Relaxed surfaces of LiGaSe2 (Pna21)

Miller indices refer to the conventional cell with roughly a = 6.8 Å, b = 8.3 Å, c = 6.5 Å. A slab's termination, or an adsorbate's site, needn't be the most stable one. Unless it was free, the lattice is the bulk crystal's, which may come from another functional.

A (010) slab (8 Ga, 8 Li and 16 Se atoms), relaxed in r2SCAN:
32
Lattice="6.5902 0 0 0 6.8771 0 0 0 28.708" pbc="T T F"
Se 5.927 6.316 6.796
Se 2.388 3.821 7.145
Li 3.51 6.118 7.335
Ga 0.156 4.407 7.661
Li 6.55 0.549 8.993
Ga 3.256 2.95 9.198
Se 5.695 2.912 9.161
Se 2.533 0.633 9.264
Se 2.496 4.08 11.188
Ga 3.294 6.367 11.245
Li 6.525 3.995 11.333
Se 5.717 6.405 11.259
Se 2.412 0.442 13.266
Ga 6.583 0.455 13.301
Li 3.258 2.821 13.296
Se 5.802 2.742 13.433
Se 5.802 6.18 15.275
Se 2.412 3.88 15.442
Ga 6.583 3.893 15.407
Li 3.258 6.26 15.412
Li 6.525 0.556 17.375
Se 5.717 2.966 17.449
Se 2.496 0.641 17.52
Ga 3.294 2.928 17.463
Se 2.533 4.071 19.444
Ga 3.256 6.388 19.51
Se 5.695 6.351 19.547
Li 6.55 3.988 19.715
Ga 0.156 0.969 21.047
Li 3.51 2.679 21.373
Se 2.388 0.382 21.563
Se 5.927 2.877 21.912

A (010) slab (8 Ga, 8 Li and 16 Se atoms), relaxed in r2SCAN:
32
Lattice="6.5902 0 0 0 6.8771 0 0 0 28.6584" pbc="T T F"
Se 2.425 0.217 6.775
Se 5.911 2.811 7.142
Li 3.375 2.443 7.319
Ga 0.397 0.747 7.594
Li 3.199 6.307 9.033
Ga 0 3.951 9.15
Se 5.773 6.237 9.095
Se 2.427 3.888 9.202
Li 6.541 0.595 11.249
Ga 3.279 2.935 11.235
Se 5.703 2.984 11.174
Se 2.516 0.635 11.271
Se 2.503 4.076 13.212
Li 6.546 4.037 13.323
Ga 3.259 6.371 13.264
Se 5.679 6.414 13.376
Se 2.384 0.464 15.283
Li 3.251 2.84 15.335
Ga 6.554 0.506 15.394
Se 5.798 2.801 15.446
Ga 6.574 3.942 17.423
Se 5.811 6.242 17.388
Li 3.246 6.283 17.409
Se 2.408 3.893 17.484
Ga 3.296 2.926 19.509
Se 5.722 2.989 19.457
Se 2.478 0.64 19.563
Li 6.494 0.57 19.625
Ga 3.692 6.13 21.065
Li 0.08 4.434 21.34
Se 2.616 4.066 21.516
Se 5.72 6.66 21.884

A (100) slab (8 Ga, 8 Li and 16 Se atoms), relaxed in r2SCAN:
32
Lattice="6.5902 0 0 0 8.2794 0 0 0 25.6636" pbc="T T F"
Se 6.05 7.18 6.812
Se 5.73 3.182 7.176
Li 3.645 7.28 7.236
Ga 3.52 3.176 7.832
Se 2.395 5.186 8.057
Ga 6.476 5.324 8.102
Li 6.472 0.91 8.213
Se 2.5 1.114 8.334
Li 3.245 5.183 10.5
Se 5.806 5.212 10.459
Se 5.672 0.937 10.658
Ga 3.258 0.985 10.662
Ga 6.525 7.188 11.618
Se 2.364 7.265 11.609
Se 2.5 3.005 11.734
Li 6.54 3.094 11.678
Se 5.795 7.145 13.93
Ga 3.23 3.049 14.046
Li 3.245 7.234 13.985
Se 5.66 3.125 14.055
Se 2.377 5.077 15.005
Ga 6.553 5.124 15.002
Li 6.54 1.043 15.163
Se 2.511 1.072 15.205
Se 5.796 5.254 17.33
Li 3.177 5.05 17.45
Se 5.69 1.047 17.606
Ga 3.181 1.184 17.562
Ga 0.225 7.316 17.831
Li 0.35 3.14 18.428
Se 2.434 7.322 18.488
Se 2.755 3.04 18.852

A (120) slab (12 Ga, 12 Li and 24 Se atoms), relaxed in r2SCAN:
48
Lattice="6.5902 0 0 0 16.0539 0 0 0 22.5516" pbc="T T F"
Se 2.414 15.856 6.685
Se 2.602 4.101 6.917
Se 2.668 7.95 7.142
Se 2.434 11.833 7.06
Li 0.223 3.882 7.435
Li 0.19 7.861 7.385
Ga 0.444 15.892 7.721
Ga 0.267 11.951 7.853
Li 3.125 1.901 7.976
Se 5.684 9.979 8.241
Li 3.172 14.012 8.213
Ga 3.193 5.854 8.3
Ga 3.199 9.919 8.35
Se 5.756 1.711 8.407
Se 5.755 13.953 8.357
Se 5.674 5.9 8.468
Se 2.367 1.666 10.535
Se 2.4 5.856 10.622
Se 2.464 10.006 10.637
Ga 6.543 1.772 10.715
Ga 6.589 5.755 10.665
Li 6.499 9.785 10.715
Se 2.495 13.903 10.735
Li 6.523 13.934 10.905
Li 3.228 3.742 11.646
Se 5.79 3.773 11.817
Li 3.204 7.891 11.837
Ga 3.247 15.904 11.837
Se 5.759 7.67 11.914
Se 5.695 11.82 11.93
Ga 3.294 11.921 11.887
Se 5.662 16.01 12.017
Se 2.379 11.776 14.084
Se 2.461 15.965 14.144
Se 2.46 3.723 14.194
Ga 6.494 7.757 14.202
Li 6.467 3.664 14.339
Se 2.389 7.697 14.311
Ga 6.488 11.822 14.252
Li 6.42 15.775 14.576
Ga 3.563 5.725 14.699
Ga 3.739 1.784 14.83
Li 3.518 13.794 15.116
Li 3.486 9.815 15.166
Se 5.963 9.726 15.409
Se 5.729 5.843 15.491
Se 5.897 13.575 15.634
Se 5.71 1.82 15.867

A (110) slab (16 Ga, 16 Li and 32 Se atoms), relaxed in r2SCAN with the first 24 atoms held:
64
Lattice="10.763 0 0 0 13.1805 0 0 0 24.6403" pbc="T T F"
Li 7.751 0.005 11.031
Se 7.86 4.044 10.996
Li 7.751 6.595 11.031
Se 7.86 10.634 10.996
Se 5.322 0.749 11.43
Li 5.431 3.3 11.394
Se 5.322 7.339 11.43
Li 5.431 9.89 11.394
Li 0.819 0.005 12.32
Li 0.819 6.595 12.32
Se 0.764 4.044 12.42
Se 0.764 10.634 12.42
Ga 9.271 3.278 12.806
Ga 9.271 9.868 12.806
Se 9.252 0.858 12.882
Se 9.252 7.449 12.882
Se 4.451 4.153 13.581
Ga 4.53 6.573 13.577
Se 4.451 10.744 13.581
Ga 4.53 13.163 13.577
Se 2.362 0.858 14.135
Ga 2.284 3.278 14.139
Se 2.362 7.449 14.135
Ga 2.284 9.868 14.139
Se 7.145 3.962 7.094
Se 7.153 10.519 7.093
Li 6.951 12.995 7.339
Se 4.662 0.836 7.501
Se 4.853 7.359 7.529
Ga 5.267 3.045 8.047
Ga 5.237 9.575 8.024
Se 0.07 4.148 8.178
Se 0.063 10.674 8.154
Se 8.627 7.396 8.628
Se 8.722 0.868 8.742
Ga 8.664 3.357 8.849
Ga 10.675 6.357 8.925
Ga 8.681 9.815 8.894
Ga 10.716 12.852 8.936
Se 3.822 4.116 9.541
Se 3.825 10.703 9.519
Ga 3.998 6.552 9.592
Ga 3.977 13.122 9.634
Se 1.694 0.756 10.024
Se 1.706 7.35 10.03
Li 1.455 3.293 10.137
Li 1.467 9.867 10.15
Se 8.363 10.742 14.827
Se 8.442 4.173 14.855
Ga 8.383 0.043 15.045
Li 6.246 3.048 14.988
Ga 8.348 6.641 15.042
Se 6.033 0.638 15.318
Li 6.055 9.793 15.264
Se 5.953 7.205 15.381
Li 0.771 6.346 15.943
Li 3.824 5.517 16.102
Li 1.03 12.813 16.096
Se 1.802 4.072 16.312
Se 1.72 10.449 16.306
Li 10.22 3.049 16.441
Li 10.148 9.634 16.38
Se 9.651 0.676 16.862
Se 9.485 7.278 16.93
